Relaxed surfaces of SrCu2Sn2 (C2/m)

Miller indices refer to the conventional cell with roughly a = 11.5 Å, b = 4.3 Å, c = 4.8 Å, beta = 106.5°. A slab's termination, or an adsorbate's site, needn't be the most stable one. Unless it was free, the lattice is the bulk crystal's, which may come from another functional.

A (40-1) slab (12 Cu, 12 Sn and 6 Sr atoms), relaxed in r2SCAN+rVV10:
30
Lattice="4.2819 0 0 2.1409 9.543 0 0 0 29.7887" pbc="T T F"
Cu 2.141 5.47 7.987
Sn 4.282 6.924 8.103
Sr 2.141 9.525 8.182
Sn 2.141 2.848 8.299
Cu 4.282 4.358 8.597
Cu 2.141 1.235 10.381
Sn 4.282 2.77 10.724
Sn 4.282 8.232 10.85
Sr 2.141 5.56 10.936
Cu 4.282 0.198 11.297
Cu 4.282 6.846 13.101
Sr 2.141 1.511 13.526
Sn 4.282 4.284 13.549
Sn 2.141 8.325 13.523
Cu 2.141 5.775 14.064
Cu 4.282 2.821 15.724
Sn 2.141 4.311 16.24
Sn 4.282 0.27 16.266
Sr 4.282 7.085 16.263
Cu 2.141 1.75 16.687
Cu 2.141 8.397 18.492
Sn 2.141 0.363 18.939
Sr 4.282 3.036 18.852
Sn 2.141 5.825 19.064
Cu 4.282 7.361 19.407
Cu 2.141 4.237 21.191
Sn 4.282 5.747 21.49
Sr 2.141 8.614 21.607
Sn 2.141 1.672 21.685
Cu 4.282 3.126 21.801

A (100) slab (12 Cu, 12 Sn and 6 Sr atoms), relaxed in r2SCAN+rVV10:
30
Lattice="6.4514 0 0 0.7676 6.4056 0 0 0 31.3556" pbc="T T F"
Sr 7.211 6.402 8.048
Sn 6.598 3.078 9.323
Sn 3.838 6.189 9.328
Cu 4.824 1.435 10.302
Cu 1.996 4.62 10.3
Cu 2.409 2.142 10.408
Cu 6.028 5.35 10.546
Sn 4.202 3.729 11.42
Sn 0.618 0.55 11.474
Sr 0.886 3.647 13.048
Sr 3.726 0.446 13.051
Sn 0.412 0.362 14.547
Sn 4.02 3.57 14.538
Cu 2.206 1.959 15.579
Cu 5.812 5.156 15.582
Cu 6.17 2.613 15.773
Cu 3.324 5.811 15.777
Sn 4.351 1.002 16.808
Sn 1.511 4.199 16.817
Sr 1.037 0.918 18.304
Sr 4.645 4.122 18.308
Sn 4.145 0.814 19.881
Sn 1.329 4.041 19.936
Cu 5.954 2.419 20.81
Cu 3.121 5.628 20.948
Cu 3.534 3.15 21.056
Cu 7.158 6.335 21.054
Sn 1.693 1.581 22.028
Sn 5.384 4.692 22.033
Sr 4.771 1.368 23.307

A (310) slab (12 Cu, 12 Sn and 6 Sr atoms), relaxed in r2SCAN+rVV10:
30
Lattice="4.8256 0 0 -1.7277 8.339 0 0 0 30.2699" pbc="T T F"
Cu 3.159 1.837 7.998
Sn 0.743 2.503 8.334
Sr 3.081 5.107 8.323
Sn 0.4 7.772 8.272
Cu 4.568 0.035 8.923
Cu 1.543 6.796 10.469
Sn 0.569 4.349 10.816
Sr 3.095 1.773 11.073
Sn -0.886 7.46 11.199
Cu 2.97 5.029 11.622
Cu 1.554 3.526 13.156
Sn 0.558 1.103 13.565
Sr 1.398 6.793 13.774
Sn 3.949 4.155 13.924
Cu 2.955 1.734 14.398
Cu 1.513 0.198 15.872
Sn -1.209 6.115 16.345
Sr 1.342 3.477 16.496
Sn 3.91 0.829 16.705
Cu 1.186 6.745 17.113
Cu -0.229 5.242 18.648
Sn 3.626 2.81 19.071
Sr 1.373 0.158 19.197
Sn 2.171 5.922 19.454
Cu 1.197 3.474 19.801
Cu -0.099 1.896 21.347
Sr -0.34 5.164 21.947
Sn 1.997 7.768 21.936
Sn 2.34 2.498 21.998
Cu 1.309 0.095 22.272

A (20-1) slab (16 Cu, 16 Sn and 8 Sr atoms), relaxed in r2SCAN+rVV10:
40
Lattice="6.5167 0 0 -2.8135 8.0884 0 0 0 32.0793" pbc="T T F"
Sr 3.555 8.043 7.956
Sn 3.421 1.244 8.795
Sn 2.09 5.196 8.872
Cu 1.395 2.742 9.301
Cu 0.049 6.818 9.292
Cu 1.468 0.51 10.423
Cu 0.068 4.548 10.384
Sn 5.765 2.045 10.637
Sn -2.083 6.031 10.639
Sr 2.788 3.234 11.914
Sr 1.392 7.283 11.921
Sn 1.137 0.401 13.013
Sn -0.257 4.435 13.016
Cu 5.51 1.919 13.284
Cu 4.132 5.965 13.305
Cu 4.315 3.767 14.615
Cu 2.908 7.809 14.613
Sn 3.551 1.234 14.864
Sn 2.15 5.28 14.862
Sr 0.517 2.442 16.032
Sr -0.88 6.499 16.047
Sn 4.004 3.661 17.217
Sn 2.603 7.707 17.215
Cu 3.246 1.132 17.466
Cu 1.839 5.174 17.464
Cu 2.022 2.976 18.774
Cu 0.644 7.021 18.795
Sn 1.314 0.451 19.066
Sn -0.106 4.506 19.063
Sr 4.762 1.658 20.159
Sr 3.366 5.707 20.166
Sn 1.72 2.91 21.44
Sn 0.389 6.896 21.443
Cu 0.983 0.343 21.657
Cu -0.431 4.393 21.695
Cu -0.412 2.123 22.788
Cu -1.758 6.199 22.778
Sn 4.064 3.745 23.207
Sn 2.733 7.697 23.284
Sr 2.599 0.898 24.123

A (40-1) slab (8 Cu, 8 Sn and 4 Sr atoms), relaxed in RPBE:
20
Lattice="4.3987 0 0 2.1994 9.8196 0 0 0 24.6699" pbc="T T F"
Cu 2.199 5.601 7.986
Sn 4.399 7.082 8.054
Sr 2.199 9.695 8.21
Sn 2.199 2.897 8.295
Cu 4.399 4.467 8.637
Cu 2.199 1.181 10.375
Sn 4.399 2.765 10.755
Sn 4.399 8.402 10.888
Sr 2.199 5.7 11.056
Cu 4.399 0.131 11.393
Cu 4.399 7.123 13.277
Sr 2.199 1.554 13.614
Sn 2.199 8.671 13.782
Sn 4.399 4.489 13.915
Cu 2.199 6.073 14.295
Cu 4.399 2.787 16.033
Sn 2.199 4.357 16.374
Sr 4.399 7.378 16.46
Sn 4.399 0.172 16.616
Cu 2.199 1.652 16.684

A (40-1) slab with H added as an adsorbate (16 Cu, 1 H, 16 Sn and 8 Sr atoms), relaxed in RPBE with the first 20 atoms held:
41
Lattice="8.7974 0 0 2.1994 9.8196 0 0 0 24.6699" pbc="T T F"
Cu 2.199 5.601 6.736
Cu 6.598 5.601 6.736
Sn 4.399 7.082 6.804
Sn 8.797 7.082 6.804
Sn 2.199 2.897 7.045
Sn 6.598 2.897 7.045
Sr 2.199 9.695 6.96
Sr 6.598 9.695 6.96
Cu 4.399 4.467 7.387
Cu 8.797 4.467 7.387
Cu 2.199 1.181 9.125
Cu 6.598 1.181 9.125
Sn 4.399 2.765 9.505
Sn 8.797 2.765 9.505
Sn 4.399 8.402 9.638
Sn 8.797 8.402 9.638
Sr 2.199 5.7 9.806
Sr 6.598 5.7 9.806
Cu 4.399 0.131 10.143
Cu 8.797 0.131 10.143
Cu 4.42 7.129 12.035
Cu 8.799 7.117 12.04
Sr 2.237 1.595 12.38
Sr 6.582 1.614 12.376
Sn 2.209 8.681 12.521
Sn 6.616 8.688 12.563
Sn 4.406 4.505 12.699
Sn 8.817 4.476 12.724
Cu 2.206 6.086 13.078
Cu 6.612 6.074 13.071
Cu 4.414 2.84 14.848
Cu 8.813 3.05 15.043
Sn 8.804 0.373 15.205
Sn 2.276 4.45 15.234
Sn 6.552 4.466 15.241
Sr 4.389 7.445 15.227
Sr 8.832 7.41 15.233
Sn 4.426 0.22 15.383
Cu 2.232 1.733 15.493
Cu 6.601 1.758 15.495
H 2.205 8.616 16.275

A (40-1) slab with H added as an adsorbate (16 Cu, 1 H, 16 Sn and 8 Sr atoms), relaxed in RPBE with the first 20 atoms held:
41
Lattice="8.7974 0 0 2.1994 9.8196 0 0 0 24.6699" pbc="T T F"
Cu 2.199 5.601 6.736
Cu 6.598 5.601 6.736
Sn 4.399 7.082 6.804
Sn 8.797 7.082 6.804
Sn 2.199 2.897 7.045
Sn 6.598 2.897 7.045
Sr 2.199 9.695 6.96
Sr 6.598 9.695 6.96
Cu 4.399 4.467 7.387
Cu 8.797 4.467 7.387
Cu 2.199 1.181 9.125
Cu 6.598 1.181 9.125
Sn 4.399 2.765 9.505
Sn 8.797 2.765 9.505
Sn 4.399 8.402 9.638
Sn 8.797 8.402 9.638
Sr 2.199 5.7 9.806
Sr 6.598 5.7 9.806
Cu 4.399 0.131 10.143
Cu 8.797 0.131 10.143
Cu 4.413 7.11 12.032
Cu 8.814 7.115 12.033
Sr 2.217 1.601 12.365
Sr 6.616 1.595 12.376
Sn 2.225 8.686 12.546
Sn 6.599 8.68 12.521
Sn 4.446 4.481 12.709
Sn 8.817 4.479 12.707
Cu 2.228 6.066 13.05
Cu 6.625 6.084 13.074
Cu 4.432 2.774 14.813
Cu 8.862 2.789 14.815
Sn 2.263 4.34 15.153
Sn 6.624 4.42 15.192
Sr 8.855 7.263 15.238
Sr 4.433 7.449 15.212
Sn 4.6 0.159 15.417
Sn 8.727 0.183 15.38
Cu 2.227 1.602 15.523
Cu 6.653 1.789 15.529
H 2.704 0.179 16.187

A (40-1) slab with H added as an adsorbate (16 Cu, 1 H, 16 Sn and 8 Sr atoms), relaxed in RPBE with the first 20 atoms held:
41
Lattice="8.7974 0 0 2.1994 9.8196 0 0 0 24.6699" pbc="T T F"
Cu 2.199 5.601 6.736
Cu 6.598 5.601 6.736
Sn 4.399 7.082 6.804
Sn 8.797 7.082 6.804
Sn 2.199 2.897 7.045
Sn 6.598 2.897 7.045
Sr 2.199 9.695 6.96
Sr 6.598 9.695 6.96
Cu 4.399 4.467 7.387
Cu 8.797 4.467 7.387
Cu 2.199 1.181 9.125
Cu 6.598 1.181 9.125
Sn 4.399 2.765 9.505
Sn 8.797 2.765 9.505
Sn 4.399 8.402 9.638
Sn 8.797 8.402 9.638
Sr 2.199 5.7 9.806
Sr 6.598 5.7 9.806
Cu 4.399 0.131 10.143
Cu 8.797 0.131 10.143
Cu 4.401 7.086 12.016
Cu 8.807 7.077 12.015
Sr 2.204 1.576 12.352
Sr 6.602 1.604 12.373
Sn 2.202 8.662 12.506
Sn 6.614 8.655 12.522
Sn 8.843 4.448 12.685
Sn 4.362 4.453 12.683
Cu 6.599 6.037 13.024
Cu 2.206 6.061 13.134
Cu 4.39 2.77 14.803
Cu 8.813 2.784 14.819
H 2.212 6.309 14.786
Sn 6.595 4.381 15.136
Sr 8.784 7.299 15.215
Sr 4.417 7.367 15.198
Sn 4.468 0.156 15.37
Sn 8.739 0.164 15.354
Cu 2.206 1.446 15.427
Sn 2.204 4.193 15.416
Cu 6.602 1.697 15.468

A (40-1) slab (16 Cu, 16 Sn and 8 Sr atoms), relaxed in RPBE with the first 20 atoms held:
40
Lattice="8.7974 0 0 2.1994 9.8196 0 0 0 24.6699" pbc="T T F"
Cu 2.199 5.601 6.736
Cu 6.598 5.601 6.736
Sn 4.399 7.082 6.804
Sn 8.797 7.082 6.804
Sn 2.199 2.897 7.045
Sn 6.598 2.897 7.045
Sr 2.199 9.695 6.96
Sr 6.598 9.695 6.96
Cu 4.399 4.467 7.387
Cu 8.797 4.467 7.387
Cu 2.199 1.181 9.125
Cu 6.598 1.181 9.125
Sn 4.399 2.765 9.505
Sn 8.797 2.765 9.505
Sn 4.399 8.402 9.638
Sn 8.797 8.402 9.638
Sr 2.199 5.7 9.806
Sr 6.598 5.7 9.806
Cu 4.399 0.131 10.143
Cu 8.797 0.131 10.143
Cu 4.405 7.106 12.025
Cu 8.804 7.106 12.026
Sr 2.206 1.565 12.377
Sr 6.605 1.564 12.378
Sn 2.208 8.668 12.539
Sn 6.605 8.668 12.538
Sn 4.406 4.478 12.684
Sn 8.805 4.478 12.684
Cu 2.204 6.065 13.058
Cu 6.603 6.064 13.059
Cu 4.41 2.788 14.807
Cu 8.808 2.786 14.808
Sn 2.209 4.364 15.154
Sn 6.608 4.364 15.153
Sr 4.406 7.371 15.217
Sr 8.804 7.371 15.213
Sn 4.409 0.171 15.381
Sn 8.808 0.169 15.382
Cu 2.211 1.651 15.457
Cu 6.609 1.651 15.457

A (40-1) slab with S added as an adsorbate (16 Cu, 1 S, 16 Sn and 8 Sr atoms), relaxed in RPBE with the first 20 atoms held:
41
Lattice="8.7974 0 0 2.1994 9.8196 0 0 0 24.6699" pbc="T T F"
Cu 2.199 5.601 6.736
Cu 6.598 5.601 6.736
Sn 4.399 7.082 6.804
Sn 8.797 7.082 6.804
Sn 2.199 2.897 7.045
Sn 6.598 2.897 7.045
Sr 2.199 9.695 6.96
Sr 6.598 9.695 6.96
Cu 4.399 4.467 7.387
Cu 8.797 4.467 7.387
Cu 2.199 1.181 9.125
Cu 6.598 1.181 9.125
Sn 4.399 2.765 9.505
Sn 8.797 2.765 9.505
Sn 4.399 8.402 9.638
Sn 8.797 8.402 9.638
Sr 2.199 5.7 9.806
Sr 6.598 5.7 9.806
Cu 4.399 0.131 10.143
Cu 8.797 0.131 10.143
Cu 4.41 7.089 12.04
Cu 8.809 7.106 12.034
Sr 6.624 1.524 12.353
Sr 2.195 1.553 12.362
Sn 2.223 8.629 12.513
Sn 6.604 8.644 12.523
Sn 8.817 4.473 12.617
Sn 4.407 4.448 12.651
Cu 2.214 6.034 13.033
Cu 6.606 6.042 13.01
Cu 8.819 2.797 14.749
Cu 4.406 2.948 14.915
Sn 6.659 4.353 15.074
Sn 2.164 4.39 15.158
Sn 8.826 0.176 15.26
Sn 4.402 0.31 15.259
Sr 8.781 7.343 15.346
Cu 2.192 1.71 15.429
Cu 6.64 1.676 15.407
Sr 4.446 7.3 15.357
S 6.609 8.304 16.979

A (40-1) slab with S added as an adsorbate (16 Cu, 1 S, 16 Sn and 8 Sr atoms), relaxed in RPBE with the first 20 atoms held:
41
Lattice="8.7974 0 0 2.1994 9.8196 0 0 0 24.6699" pbc="T T F"
Cu 2.199 5.601 6.736
Cu 6.598 5.601 6.736
Sn 4.399 7.082 6.804
Sn 8.797 7.082 6.804
Sn 2.199 2.897 7.045
Sn 6.598 2.897 7.045
Sr 2.199 9.695 6.96
Sr 6.598 9.695 6.96
Cu 4.399 4.467 7.387
Cu 8.797 4.467 7.387
Cu 2.199 1.181 9.125
Cu 6.598 1.181 9.125
Sn 4.399 2.765 9.505
Sn 8.797 2.765 9.505
Sn 4.399 8.402 9.638
Sn 8.797 8.402 9.638
Sr 2.199 5.7 9.806
Sr 6.598 5.7 9.806
Cu 4.399 0.131 10.143
Cu 8.797 0.131 10.143
Cu 4.405 7.111 12.056
Cu 8.809 7.107 12.051
Sr 2.222 1.548 12.359
Sr 6.601 1.578 12.37
Sn 2.206 8.638 12.528
Sn 6.617 8.655 12.541
Sn 8.813 4.488 12.618
Sn 4.406 4.477 12.665
Cu 2.211 6.022 13.017
Cu 6.605 6.058 13.027
Cu 8.812 2.821 14.703
Cu 4.425 2.766 14.751
Sn 6.614 4.387 15.115
Sn 8.804 0.249 15.247
Sn 2.221 4.3 15.164
Sn 4.441 0.177 15.373
Sr 8.864 7.332 15.396
Sr 4.374 7.362 15.386
Cu 2.23 1.61 15.469
Cu 6.618 1.699 15.458
S 2.234 6.1 16.908
